Relaxed surfaces of Ti4CO5 (C2/m)

Miller indices refer to the conventional cell with roughly a = 12.7 Å, b = 3.0 Å, c = 6.0 Å, beta = 104.5°. A slab's termination, or an adsorbate's site, needn't be the most stable one. Unless it was free, the lattice is the bulk crystal's, which may come from another functional.

A (001) slab with H added as an adsorbate (C4HO20Ti16), relaxed in r2SCAN with the first 29 atoms held:
41
Lattice="5.971 0 0 1.4927 6.3237 0 0 0 26.1843" pbc="T T F"
O 5.976 0.776 6.304
O 1.503 3.116 7.154
O 4.48 3.107 7.153
Ti 1.34 1.096 7.523
Ti 4.634 1.098 7.52
Ti 2.989 3.497 8.216
O 3.009 5.534 8.217
O 5.949 5.555 8.21
Ti 5.979 3.526 8.342
C 2.988 1.537 8.938
C 5.974 1.551 8.989
Ti 1.494 5.899 9.631
O 1.518 3.858 9.71
O 4.458 3.868 9.697
Ti 4.476 5.892 9.664
Ti 1.481 1.999 10.419
Ti 4.504 1.994 10.42
O 3.003 6.304 10.764
O 5.949 6.294 10.762
O 2.987 2.326 11.836
O 5.969 2.328 11.848
O 1.475 4.675 12.921
O 4.5 4.684 12.923
Ti 1.504 2.656 13.265
Ti 4.453 2.661 13.264
O 1.468 0.797 13.974
O 4.499 0.787 13.987
Ti 5.973 5.086 14.02
Ti 2.984 5.08 14.054
C 2.983 3.12 14.722
C 5.969 3.114 14.714
Ti 2.983 1.161 15.385
Ti 5.968 1.158 15.447
O 1.475 5.443 15.451
O 4.493 5.433 15.455
Ti 1.581 3.594 16.25
Ti 4.392 3.602 16.254
O 1.478 1.539 16.523
O 4.485 1.55 16.524
H 5.971 3.853 17.254
O 2.984 3.899 17.382

A (001) slab with H added as an adsorbate (C4HO20Ti16), relaxed in r2SCAN with the first 29 atoms held:
41
Lattice="5.971 0 0 1.4927 6.3237 0 0 0 26.1843" pbc="T T F"
O 5.976 0.776 6.304
O 1.503 3.116 7.154
O 4.48 3.107 7.153
Ti 1.34 1.096 7.523
Ti 4.634 1.098 7.52
Ti 2.989 3.497 8.216
O 3.009 5.534 8.217
O 5.949 5.555 8.21
Ti 5.979 3.526 8.342
C 2.988 1.537 8.938
C 5.974 1.551 8.989
Ti 1.494 5.899 9.631
O 1.518 3.858 9.71
O 4.458 3.868 9.697
Ti 4.476 5.892 9.664
Ti 1.481 1.999 10.419
Ti 4.504 1.994 10.42
O 3.003 6.304 10.764
O 5.949 6.294 10.762
O 2.987 2.326 11.836
O 5.969 2.328 11.848
O 1.475 4.675 12.921
O 4.5 4.684 12.923
Ti 1.504 2.656 13.265
Ti 4.453 2.661 13.264
O 1.468 0.797 13.974
O 4.499 0.787 13.987
Ti 5.973 5.086 14.02
Ti 2.984 5.08 14.054
C 2.984 3.108 14.674
C 5.971 3.112 14.735
Ti 2.979 1.158 15.325
Ti 5.967 1.122 15.464
O 1.467 5.443 15.513
O 4.5 5.424 15.498
Ti 1.598 3.512 16.078
Ti 4.374 3.527 16.073
O 1.472 1.538 16.559
O 4.49 1.565 16.553
O 2.982 3.995 17.493
H 2.985 4.907 17.803
